Relaxed structures from a DFT study of these cases:
- HfCl4 adsorbed on a full inhibitor layer of acetylacetone (enol) (bound by Hacac → C5H7O2* + ½ H2; 2.7 per nm²), less one molecule per cell, on bare Cu(111)
- the reaction HfCl4 → HfCl3* + Cl* at a full inhibitor layer of acetylacetone (enol) (bound by Hacac → C5H7O2* + ½ H2; 2.7 per nm²), less one molecule per cell, on bare Cu(111)
- the reaction HfCl4 → HfCl3* + Cl* at a full inhibitor layer of acetylacetone (enol) (bound by Hacac → C5H7O2* + ½ H2; 2.7 per nm²) on bare Cu(111)
- HfCl4 adsorbed on a full inhibitor layer of acetylacetone (enol) (bound by Hacac → C5H7O2* + ½ H2; 2.7 per nm²) on bare Cu(111)

They can include metastable forms and reference structures, such as a clean host or a free molecule. Learned potentials proposed many of the starting structures, and made any amorphous part.

A slab (C20Cu108H28O8), relaxed in r2SCAN+rVV10 with the first 54 atoms held:
164
Lattice="13.0813 0 0 -6.5407 11.3288 0 0 0 25" pbc="T T F"
Cu 2.907 0 6
Cu 7.267 0 6
Cu 11.628 0 6
Cu 0.727 1.259 6
Cu 5.087 1.259 6
Cu 9.448 1.259 6
Cu -1.454 2.518 6
Cu 2.907 2.518 6
Cu 7.267 2.518 6
Cu 0.727 3.776 6
Cu 5.087 3.776 6
Cu 9.448 3.776 6
Cu -1.454 5.035 6
Cu 2.907 5.035 6
Cu 7.267 5.035 6
Cu -3.634 6.294 6
Cu 0.727 6.294 6
Cu 5.087 6.294 6
Cu -1.454 7.553 6
Cu 2.907 7.553 6
Cu 7.267 7.553 6
Cu -3.634 8.811 6
Cu 0.727 8.811 6
Cu 5.087 8.811 6
Cu -5.814 10.07 6
Cu -1.453 10.07 6
Cu 2.907 10.07 6
Cu 1.454 0 8.056
Cu 5.814 0 8.056
Cu 10.174 0 8.056
Cu -0.727 1.259 8.056
Cu 3.634 1.259 8.056
Cu 7.994 1.259 8.056
Cu 1.454 2.518 8.056
Cu 5.814 2.518 8.056
Cu 10.174 2.518 8.056
Cu -0.727 3.776 8.056
Cu 3.634 3.776 8.056
Cu 7.994 3.776 8.056
Cu -2.907 5.035 8.056
Cu 1.454 5.035 8.056
Cu 5.814 5.035 8.056
Cu -0.727 6.294 8.056
Cu 3.634 6.294 8.056
Cu 7.994 6.294 8.056
Cu -2.907 7.553 8.056
Cu 1.454 7.553 8.056
Cu 5.814 7.553 8.056
Cu -5.087 8.811 8.056
Cu -0.727 8.811 8.056
Cu 3.634 8.811 8.056
Cu -2.907 10.07 8.056
Cu 1.454 10.07 8.056
Cu 5.814 10.07 8.056
Cu 2.167 1.236 10.106
Cu 6.509 1.234 10.1
Cu 10.902 1.248 10.119
Cu -0.026 2.512 10.091
Cu 4.372 2.489 10.078
Cu 8.725 2.513 10.09
Cu 2.163 3.766 10.064
Cu 6.556 3.779 10.102
Cu -0.004 5.028 10.146
Cu 4.372 5.034 10.085
Cu 8.702 5.016 10.127
Cu -2.179 6.261 10.087
Cu 2.163 6.29 10.126
Cu 6.535 6.269 10.126
Cu 0.002 7.522 10.098
Cu 4.345 7.516 10.143
Cu 8.706 7.54 10.062
Cu -2.193 8.803 10.055
Cu 2.185 8.779 10.095
Cu 6.534 8.816 10.102
Cu -4.376 10.075 10.124
Cu -0.007 10.061 10.061
Cu 4.354 10.071 10.105
Cu -2.205 11.324 10.127
Cu 2.173 11.312 10.072
Cu 6.52 11.312 10.135
Cu 10.891 3.768 10.176
Cu 2.942 2.526 12.046
Cu 0.718 1.238 12.085
Cu 9.375 1.217 12.092
Cu 7.234 2.457 12.08
Cu 5.087 3.732 12.075
Cu 0.801 3.783 12.107
Cu 2.953 4.993 12.067
Cu -3.638 6.328 12.072
Cu -1.472 7.574 12.074
Cu 7.288 7.567 12.078
Cu -3.612 8.77 12.078
Cu 0.698 8.83 12.075
Cu 5.065 8.787 12.117
Cu -1.442 10.019 12.073
Cu 2.869 10.041 12.106
Cu 0.717 11.29 12.119
Cu 5.115 1.233 12.233
Cu 11.577 2.49 12.179
Cu 9.428 3.727 12.203
Cu -1.5 5.049 12.206
Cu 7.266 5.026 12.218
Cu 0.723 6.287 12.207
Cu 5.07 6.285 12.216
Cu 2.908 7.557 12.228
Cu 7.228 10.014 12.21
Cu -3.641 11.297 12.198
Cu 5.034 11.263 12.193
O 0.247 2.609 13.656
O 3.97 0.687 13.932
O 8.477 4.304 13.942
O 1.771 6.902 13.948
O -4.991 10.679 13.949
O 11.337 0.832 13.998
O -0.662 5.506 14.016
O 6.143 5.794 13.953
H -3.013 6.677 14.703
H 8.651 1.752 14.802
H 7.835 8.092 14.795
H 2.135 9.437 14.759
C 0.444 2.488 14.925
H 3.779 5.367 14.943
C -0.945 6.327 14.949
C 1.247 7.528 14.941
H -0.254 10.962 14.892
H 2.485 3.008 15.027
C 7.963 3.739 14.967
C 5.887 5.117 15.007
C -4.496 10.068 14.957
C -2.335 11.307 14.973
C 11.767 0.776 15.191
H 1.38 4.364 15.228
C 8.711 2.572 15.533
C 1.543 3.317 15.499
C 6.742 4.137 15.531
C -2.342 6.299 15.488
C -0.026 7.264 15.455
C 2.064 8.642 15.517
C 7.795 8.923 15.514
C -3.249 10.391 15.512
C 5.572 0.118 15.572
H 5.847 1.174 15.612
H 9.771 2.817 15.629
H 6.744 9.205 15.599
H 4.553 10.135 15.569
C -0.298 1.602 15.7
H -2.646 5.27 15.683
C 4.584 5.416 15.684
H 3.084 8.294 15.693
H 4.606 6.447 16.052
C 4.564 11.098 16.086
H 10.059 0.055 16.232
H -0.359 7.884 16.277
H 6.416 3.621 16.424
H -2.462 6.912 16.381
H 1.642 9.055 16.432
H -2.933 9.831 16.382
H 8.31 2.233 16.488
H 4.37 4.743 16.513
H -4.909 8.575 16.475
H 1.626 3.212 16.579
H -0.89 10.99 16.559
H -0.046 1.515 16.748
H 5.05 10.999 17.056

A slab (C15Cl4Cu108H21HfO6), relaxed in r2SCAN+rVV10 with the first 54 atoms held:
155
Lattice="13.0813 0 0 -6.5407 11.3288 0 0 0 22.5" pbc="T T F"
Cu 2.907 0 6
Cu 7.267 0 6
Cu 11.628 0 6
Cu 0.727 1.259 6
Cu 5.087 1.259 6
Cu 9.448 1.259 6
Cu -1.454 2.518 6
Cu 2.907 2.518 6
Cu 7.267 2.518 6
Cu 0.727 3.776 6
Cu 5.087 3.776 6
Cu 9.448 3.776 6
Cu -1.454 5.035 6
Cu 2.907 5.035 6
Cu 7.267 5.035 6
Cu -3.634 6.294 6
Cu 0.727 6.294 6
Cu 5.087 6.294 6
Cu -1.454 7.553 6
Cu 2.907 7.553 6
Cu 7.267 7.553 6
Cu -3.634 8.811 6
Cu 0.727 8.811 6
Cu 5.087 8.811 6
Cu -5.814 10.07 6
Cu -1.453 10.07 6
Cu 2.907 10.07 6
Cu 1.454 0 8.056
Cu 5.814 0 8.056
Cu 10.174 0 8.056
Cu -0.727 1.259 8.056
Cu 3.634 1.259 8.056
Cu 7.994 1.259 8.056
Cu 1.454 2.518 8.056
Cu 5.814 2.518 8.056
Cu 10.174 2.518 8.056
Cu -0.727 3.776 8.056
Cu 3.634 3.776 8.056
Cu 7.994 3.776 8.056
Cu -2.907 5.035 8.056
Cu 1.454 5.035 8.056
Cu 5.814 5.035 8.056
Cu -0.727 6.294 8.056
Cu 3.634 6.294 8.056
Cu 7.994 6.294 8.056
Cu -2.907 7.553 8.056
Cu 1.454 7.553 8.056
Cu 5.814 7.553 8.056
Cu -5.087 8.811 8.056
Cu -0.727 8.811 8.056
Cu 3.634 8.811 8.056
Cu -2.907 10.07 8.056
Cu 1.454 10.07 8.056
Cu 5.814 10.07 8.056
Cu 6.541 1.249 10.098
Cu 2.166 1.256 10.064
Cu 10.892 1.262 10.123
Cu -0.023 2.516 10.123
Cu 4.351 2.502 10.068
Cu 8.716 2.51 10.144
Cu 2.166 3.78 10.144
Cu 6.538 3.761 10.088
Cu 10.886 3.752 10.143
Cu 0.004 5.011 10.098
Cu 4.345 5.029 10.102
Cu 8.716 5.02 10.104
Cu -2.188 6.278 10.077
Cu 2.196 6.267 10.079
Cu 6.545 6.293 10.129
Cu 0.014 7.546 10.09
Cu 4.35 7.542 10.072
Cu -2.204 8.804 10.131
Cu 2.149 8.804 10.09
Cu 6.53 8.785 10.101
Cu -4.366 10.037 10.097
Cu -0.023 10.028 10.139
Cu 4.343 10.049 10.074
Cu -2.182 11.298 10.086
Cu 2.183 11.327 10.111
Cu 6.524 11.322 10.063
Cu 8.716 7.543 10.156
Cu 2.869 0.018 12.069
Cu 0.733 1.199 12.078
Cu 5.051 1.237 12.1
Cu 2.913 2.474 12.1
Cu 5.041 3.738 12.071
Cu -1.391 5.05 12.094
Cu 7.202 5.05 12.108
Cu -3.609 6.29 12.119
Cu 0.769 6.274 12.109
Cu 5.065 6.298 12.124
Cu -1.403 7.519 12.058
Cu 2.908 7.534 12.091
Cu 5.041 8.783 12.137
Cu 2.911 10.015 12.122
Cu 7.225 10.076 12.073
Cu 5.092 11.248 12.079
Cu 0.714 11.292 12.108
Cu 9.414 1.161 12.186
Cu 7.182 2.418 12.154
Cu 11.623 2.47 12.207
Cu 0.773 3.763 12.207
Cu 9.465 3.787 12.164
Cu 7.207 7.545 12.221
Cu -3.638 8.807 12.212
Cu -1.445 10.088 12.194
Cu 2.917 5.027 12.253
Cu 0.746 8.773 12.265
O 7.844 3.645 13.609
O -0.157 2.88 13.83
O 10.344 1.867 13.869
O 9.944 5.368 13.876
O 8.248 8.151 13.907
O -2.492 9.593 13.888
Cl 3.596 5.065 14.645
Hf 2.07 7.04 14.578
Cl 0.621 9.034 14.692
H 4.47 0.748 14.756
H 5.875 9.079 14.846
H 2.028 1.756 14.87
C -0.025 2.226 14.927
C 7.73 3.78 14.896
C -5.111 8.875 14.93
C -2.992 10.181 14.913
C 10.738 1.307 14.957
H 3.048 10.862 14.959
C 9.51 5.498 15.068
H 6.806 1.9 15.217
H 5.698 3.259 15.177
H -2.448 7.292 15.327
C -4.238 9.84 15.45
C 12.016 1.484 15.499
C 6.681 2.938 15.54
Cl 0.372 5.724 15.538
C 6.626 8.672 15.537
C -2.184 11.287 15.512
C 9.765 0.391 15.62
C 1.327 2.245 15.558
C 8.495 4.683 15.612
H 6.408 7.605 15.622
H 8.803 0.893 15.74
H 1.665 3.276 15.672
H -1.179 10.92 15.735
C -2.939 6.536 15.939
Cl 3.453 8.066 16.191
H -4.57 10.386 16.323
H 3.901 0.378 16.407
H 12.23 0.97 16.426
H 1.346 1.732 16.518
H 6.51 9.16 16.502
H 10.113 0.02 16.582
H 6.701 3.001 16.626
H -2.179 6.064 16.567
H -3.675 7 16.597
H 8.277 4.797 16.666

A slab (C15Cl4Cu108H21HfO6), relaxed in r2SCAN+rVV10 with the first 54 atoms held:
155
Lattice="13.0813 0 0 -6.5407 11.3288 0 0 0 22.5" pbc="T T F"
Cu 2.907 0 6
Cu 7.267 0 6
Cu 11.628 0 6
Cu 0.727 1.259 6
Cu 5.087 1.259 6
Cu 9.448 1.259 6
Cu -1.454 2.518 6
Cu 2.907 2.518 6
Cu 7.267 2.518 6
Cu 0.727 3.776 6
Cu 5.087 3.776 6
Cu 9.448 3.776 6
Cu -1.454 5.035 6
Cu 2.907 5.035 6
Cu 7.267 5.035 6
Cu -3.634 6.294 6
Cu 0.727 6.294 6
Cu 5.087 6.294 6
Cu -1.454 7.553 6
Cu 2.907 7.553 6
Cu 7.267 7.553 6
Cu -3.634 8.811 6
Cu 0.727 8.811 6
Cu 5.087 8.811 6
Cu -5.814 10.07 6
Cu -1.453 10.07 6
Cu 2.907 10.07 6
Cu 1.454 0 8.056
Cu 5.814 0 8.056
Cu 10.174 0 8.056
Cu -0.727 1.259 8.056
Cu 3.634 1.259 8.056
Cu 7.994 1.259 8.056
Cu 1.454 2.518 8.056
Cu 5.814 2.518 8.056
Cu 10.174 2.518 8.056
Cu -0.727 3.776 8.056
Cu 3.634 3.776 8.056
Cu 7.994 3.776 8.056
Cu -2.907 5.035 8.056
Cu 1.454 5.035 8.056
Cu 5.814 5.035 8.056
Cu -0.727 6.294 8.056
Cu 3.634 6.294 8.056
Cu 7.994 6.294 8.056
Cu -2.907 7.553 8.056
Cu 1.454 7.553 8.056
Cu 5.814 7.553 8.056
Cu -5.087 8.811 8.056
Cu -0.727 8.811 8.056
Cu 3.634 8.811 8.056
Cu -2.907 10.07 8.056
Cu 1.454 10.07 8.056
Cu 5.814 10.07 8.056
Cu 2.175 6.264 10.044
Cu 8.733 0.003 10.11
Cu 2.181 1.238 10.086
Cu 6.541 1.252 10.099
Cu 10.894 1.267 10.125
Cu -0.022 2.517 10.124
Cu 4.349 2.507 10.069
Cu 8.714 2.508 10.135
Cu 2.15 3.762 10.115
Cu 6.534 3.762 10.095
Cu 10.897 3.761 10.143
Cu -0.006 5.016 10.14
Cu 4.355 5.039 10.106
Cu 8.711 5.02 10.087
Cu -2.181 6.28 10.078
Cu 6.528 6.289 10.15
Cu 0.025 7.547 10.108
Cu 4.372 7.53 10.077
Cu 8.713 7.552 10.137
Cu -2.208 8.809 10.125
Cu 2.156 8.814 10.066
Cu 6.53 8.79 10.109
Cu -4.361 10.048 10.115
Cu -0.01 10.037 10.131
Cu 4.35 10.049 10.078
Cu -2.187 11.306 10.089
Cu 6.525 11.32 10.063
Cu 2.89 7.521 11.989
Cu 2.877 0.024 12.138
Cu 0.739 1.194 12.068
Cu 5.068 1.255 12.093
Cu 2.91 2.494 12.11
Cu 5.027 3.74 12.085
Cu 9.43 3.739 12.119
Cu 2.88 5.025 12.133
Cu -1.39 5.083 12.149
Cu 7.21 5.057 12.107
Cu 9.44 6.298 12.08
Cu -1.405 7.551 12.062
Cu 2.913 10.021 12.114
Cu 7.213 10.069 12.086
Cu 0.732 11.312 12.112
Cu 5.096 11.26 12.084
Cu 9.424 1.169 12.198
Cu 7.194 2.439 12.17
Cu 11.648 2.458 12.202
Cu 0.776 3.753 12.231
Cu 0.776 6.291 12.16
Cu 5.041 6.278 12.242
Cu 7.211 7.554 12.201
Cu -3.655 8.778 12.221
Cu 5.039 8.783 12.16
Cu -1.384 10.074 12.153
Cu 0.762 8.789 12.276
O -2.898 5.044 13.642
O 7.776 3.749 13.668
O -2.769 10.091 13.68
O 10.356 1.964 13.873
O -0.211 3.121 13.901
O 8.401 8.07 13.985
Hf 2.884 7.478 14.504
Cl 4.749 5.804 14.636
H 1.939 1.693 14.734
Cl 1 9.06 14.786
C -0.031 2.388 14.939
C 7.898 3.801 14.949
C 10.036 5.071 14.924
C 10.716 1.524 15.025
C -2.91 10.225 14.961
H 4.36 0.883 15.074
H 9.062 0.186 15.182
C -4.645 8.443 15.198
H -1.865 6.783 15.323
Cl 4.422 9.086 15.325
H 6.84 2.028 15.395
C 12.006 1.68 15.546
C 1.363 2.281 15.464
H 1.827 3.268 15.511
H 5.876 3.492 15.5
H -1.008 5.265 15.459
H -0.995 10.974 15.464
C 8.946 4.482 15.574
C -2.043 11.26 15.599
C 6.858 3.07 15.731
C -1.962 5.752 15.682
H 6.863 7.072 15.664
C -3.808 9.47 15.696
C 9.671 0.822 15.829
Cl 1.643 5.945 15.828
C 7.562 7.725 16.18
H 9.016 1.58 16.267
H 1.41 1.784 16.432
H 12.225 1.171 16.475
H 10.095 0.225 16.633
H 4.289 0.058 16.66
H 8.943 4.511 16.655
H 7.029 3.11 16.806
H -2.129 5.753 16.758
H 8.19 7.125 16.846
H 7.012 8.435 16.799
H -3.868 9.669 16.758

A slab (C15Cu108H21O6), relaxed in r2SCAN+rVV10 with the first 54 atoms held:
150
Lattice="13.0813 0 0 -6.5407 11.3288 0 0 0 25" pbc="T T F"
Cu 2.907 0 6
Cu 7.267 0 6
Cu 11.628 0 6
Cu 0.727 1.259 6
Cu 5.087 1.259 6
Cu 9.448 1.259 6
Cu -1.454 2.518 6
Cu 2.907 2.518 6
Cu 7.267 2.518 6
Cu 0.727 3.776 6
Cu 5.087 3.776 6
Cu 9.448 3.776 6
Cu -1.454 5.035 6
Cu 2.907 5.035 6
Cu 7.267 5.035 6
Cu -3.634 6.294 6
Cu 0.727 6.294 6
Cu 5.087 6.294 6
Cu -1.454 7.553 6
Cu 2.907 7.553 6
Cu 7.267 7.553 6
Cu -3.634 8.811 6
Cu 0.727 8.811 6
Cu 5.087 8.811 6
Cu -5.814 10.07 6
Cu -1.453 10.07 6
Cu 2.907 10.07 6
Cu 1.454 0 8.056
Cu 5.814 0 8.056
Cu 10.174 0 8.056
Cu -0.727 1.259 8.056
Cu 3.634 1.259 8.056
Cu 7.994 1.259 8.056
Cu 1.454 2.518 8.056
Cu 5.814 2.518 8.056
Cu 10.174 2.518 8.056
Cu -0.727 3.776 8.056
Cu 3.634 3.776 8.056
Cu 7.994 3.776 8.056
Cu -2.907 5.035 8.056
Cu 1.454 5.035 8.056
Cu 5.814 5.035 8.056
Cu -0.727 6.294 8.056
Cu 3.634 6.294 8.056
Cu 7.994 6.294 8.056
Cu -2.907 7.553 8.056
Cu 1.454 7.553 8.056
Cu 5.814 7.553 8.056
Cu -5.087 8.811 8.056
Cu -0.727 8.811 8.056
Cu 3.634 8.811 8.056
Cu -2.907 10.07 8.056
Cu 1.454 10.07 8.056
Cu 5.814 10.07 8.056
Cu 2.179 1.256 10.067
Cu 6.541 1.25 10.11
Cu 10.892 1.262 10.126
Cu -0.019 2.516 10.129
Cu 4.354 2.501 10.078
Cu 8.713 2.501 10.138
Cu 2.156 3.764 10.121
Cu 6.534 3.756 10.099
Cu 10.895 3.76 10.139
Cu -0.003 5.012 10.128
Cu 4.356 5.021 10.081
Cu 8.706 5.015 10.092
Cu -2.187 6.279 10.076
Cu 2.189 6.278 10.087
Cu 6.543 6.293 10.13
Cu 0.01 7.537 10.073
Cu 4.35 7.539 10.086
Cu 8.71 7.552 10.138
Cu -2.202 8.806 10.126
Cu 2.174 8.796 10.082
Cu 6.531 8.787 10.102
Cu -4.364 10.044 10.104
Cu -0.026 10.046 10.116
Cu 4.345 10.054 10.075
Cu -2.179 11.299 10.103
Cu 2.182 11.325 10.112
Cu 6.529 11.322 10.062
Cu 2.883 0.017 12.087
Cu 0.75 1.196 12.076
Cu 5.054 1.24 12.122
Cu 2.909 2.488 12.125
Cu 9.437 3.74 12.117
Cu 5.023 3.756 12.107
Cu 2.91 5.024 12.142
Cu -1.382 5.076 12.136
Cu 7.189 5.052 12.12
Cu 0.773 6.298 12.125
Cu 5.042 6.275 12.134
Cu 9.44 6.304 12.072
Cu -1.386 7.539 12.057
Cu 2.908 7.53 12.141
Cu 0.755 8.786 12.128
Cu 5.052 8.783 12.125
Cu 2.902 10.012 12.124
Cu 7.237 10.074 12.086
Cu 5.101 11.245 12.08
Cu 0.715 11.282 12.135
Cu 9.417 1.158 12.196
Cu 7.182 2.428 12.175
Cu 11.65 2.452 12.192
Cu 0.782 3.762 12.233
Cu 7.202 7.544 12.225
Cu -3.638 8.811 12.204
Cu -1.427 10.076 12.226
O -2.86 5.095 13.633
O 7.881 3.722 13.66
O 10.346 1.876 13.888
O -0.312 3.192 13.918
O 8.282 7.985 13.948
O -2.416 9.371 13.925
H 4.511 0.528 14.881
C 7.961 3.85 14.939
C 10.071 5.153 14.911
H 5.956 9.043 14.898
H 3.331 10.749 14.878
C 10.784 1.328 14.96
H 1.966 2.14 14.954
C -0.109 2.514 14.986
C 8.035 8.69 14.987
C -2.886 9.928 14.98
H -1.928 6.923 15.291
H 6.828 2.133 15.439
H 5.913 3.624 15.422
H -0.976 5.452 15.409
C 12.021 1.644 15.536
C -4.127 9.597 15.537
C 9.919 0.271 15.571
C 1.244 2.642 15.612
C 8.984 4.566 15.566
H 6.384 7.505 15.627
C 6.668 8.558 15.581
C -2.051 11.014 15.586
H 8.897 0.644 15.669
C 6.874 3.19 15.72
H 1.54 3.693 15.65
C -1.948 5.889 15.654
H -1.02 10.667 15.687
H 12.292 1.124 16.445
H -4.431 10.133 16.426
H 4.108 0.027 16.547
H 3.746 11.258 16.537
H 1.295 2.194 16.604
H 8.952 4.642 16.644
H 6.587 9.02 16.564
H -2.104 5.883 16.731
H 7.005 3.287 16.797

A slab (C15Cl4Cu108H21HfO6), relaxed in r2SCAN+rVV10 with the first 54 atoms held:
155
Lattice="13.0813 0 0 -6.5407 11.3288 0 0 0 22.5" pbc="T T F"
Cu 2.907 0 6
Cu 7.267 0 6
Cu 11.628 0 6
Cu 0.727 1.259 6
Cu 5.087 1.259 6
Cu 9.448 1.259 6
Cu -1.454 2.518 6
Cu 2.907 2.518 6
Cu 7.267 2.518 6
Cu 0.727 3.776 6
Cu 5.087 3.776 6
Cu 9.448 3.776 6
Cu -1.454 5.035 6
Cu 2.907 5.035 6
Cu 7.267 5.035 6
Cu -3.634 6.294 6
Cu 0.727 6.294 6
Cu 5.087 6.294 6
Cu -1.454 7.553 6
Cu 2.907 7.553 6
Cu 7.267 7.553 6
Cu -3.634 8.811 6
Cu 0.727 8.811 6
Cu 5.087 8.811 6
Cu -5.814 10.07 6
Cu -1.453 10.07 6
Cu 2.907 10.07 6
Cu 1.454 0 8.056
Cu 5.814 0 8.056
Cu 10.174 0 8.056
Cu -0.727 1.259 8.056
Cu 3.634 1.259 8.056
Cu 7.994 1.259 8.056
Cu 1.454 2.518 8.056
Cu 5.814 2.518 8.056
Cu 10.174 2.518 8.056
Cu -0.727 3.776 8.056
Cu 3.634 3.776 8.056
Cu 7.994 3.776 8.056
Cu -2.907 5.035 8.056
Cu 1.454 5.035 8.056
Cu 5.814 5.035 8.056
Cu -0.727 6.294 8.056
Cu 3.634 6.294 8.056
Cu 7.994 6.294 8.056
Cu -2.907 7.553 8.056
Cu 1.454 7.553 8.056
Cu 5.814 7.553 8.056
Cu -5.087 8.811 8.056
Cu -0.727 8.811 8.056
Cu 3.634 8.811 8.056
Cu -2.907 10.07 8.056
Cu 1.454 10.07 8.056
Cu 5.814 10.07 8.056
Cu -0.003 0.004 10.079
Cu 2.166 1.273 10.105
Cu 6.547 1.253 10.099
Cu 10.894 1.259 10.117
Cu -0.021 2.51 10.128
Cu 4.351 2.509 10.086
Cu 8.717 2.513 10.136
Cu 2.175 3.77 10.122
Cu 6.523 3.76 10.119
Cu -0.01 5.017 10.099
Cu 4.349 5.023 10.104
Cu 8.715 5.016 10.096
Cu -2.185 6.28 10.082
Cu 2.193 6.265 10.073
Cu 6.547 6.294 10.13
Cu 0.006 7.545 10.066
Cu 4.345 7.544 10.074
Cu 8.715 7.546 10.145
Cu -2.204 8.804 10.134
Cu 2.162 8.8 10.071
Cu 6.53 8.785 10.103
Cu -4.369 10.036 10.094
Cu -0.025 10.04 10.123
Cu 4.343 10.052 10.074
Cu -2.185 11.299 10.085
Cu 2.183 11.324 10.106
Cu 10.893 3.755 10.158
Cu 5.077 1.206 12.078
Cu 2.896 2.461 12.146
Cu 0.731 3.805 12.141
Cu 5.069 3.771 12.128
Cu 7.216 5.067 12.119
Cu -3.617 6.299 12.092
Cu 0.748 6.299 12.106
Cu 5.064 6.318 12.118
Cu -1.383 7.528 12.072
Cu 2.899 7.541 12.119
Cu 5.05 8.792 12.132
Cu 2.895 10.001 12.133
Cu 7.23 10.072 12.084
Cu 5.078 11.238 12.07
Cu -3.665 11.325 12.063
Cu 0.724 11.273 12.122
Cu 0.727 1.207 12.152
Cu 9.41 1.156 12.163
Cu 7.196 2.41 12.163
Cu 11.626 2.478 12.217
Cu 9.44 3.77 12.153
Cu -1.392 5.055 12.152
Cu 2.875 5.088 12.22
Cu 7.215 7.555 12.231
Cu -3.627 8.813 12.205
Cu 0.757 8.768 12.183
Cu -1.421 10.075 12.205
O 7.802 3.661 13.658
O 10.315 1.857 13.844
O 0 2.336 13.818
O -3.009 5.213 13.755
O 8.382 8.076 13.902
O -2.352 9.509 13.912
Cl 3.68 3.664 14.042
Hf 1.761 7.009 14.5
H 4.298 0.761 14.834
C 10.584 1.269 14.95
C 7.814 3.804 14.943
C -0.066 1.817 14.995
C 9.723 5.397 14.979
C -4.912 8.703 15.002
C -2.83 10.064 14.96
H 1.896 1.062 15.124
H -2.193 7.174 15.121
H 6.065 8.851 15.062
H 3.002 10.768 15.052
H 6.574 2.099 15.212
H 8.524 0.842 15.316
Cl 0.615 8.834 15.411
C 9.505 0.422 15.542
Cl 0.687 5.19 15.518
C -4.03 9.643 15.548
H -1.017 11.028 15.516
C -2.088 11.239 15.514
C 11.839 1.325 15.567
C 8.691 4.67 15.588
Cl 3.796 7.074 15.647
C 1.227 1.684 15.727
C 6.783 3.047 15.712
H 5.846 3.615 15.708
H 6.692 7.344 15.689
C 6.868 8.421 15.672
H 1.701 2.663 15.812
C -2.592 6.398 15.776
H -1.744 5.902 16.254
H 4.114 0.193 16.509
H 11.926 0.853 16.536
H -4.335 10.131 16.463
H 9.627 0.269 16.615
H -3.21 6.848 16.552
H 1.104 1.239 16.712
H 7.083 2.879 16.746
H 8.553 4.808 16.653
H 6.807 8.829 16.68
